Relaxed crystal structures

BaBe(BF4)F3 (R3m), relaxed in r2SCAN:
{"group": "R3m", "cell": {"a": 7.027, "c": 9.664}, "sites": [["Ba", "3a", 0, 0, 0], ["Be", "3a", 0, 0, 0.3181], ["B", "3a", 0, 0, 0.6371], ["F", "3a", 0, 0, 0.4889], ["F", "9b", 0.8823, 0.1177, 0.2655], ["F", "9b", 0.1072, 0.8928, 0.6848]]}
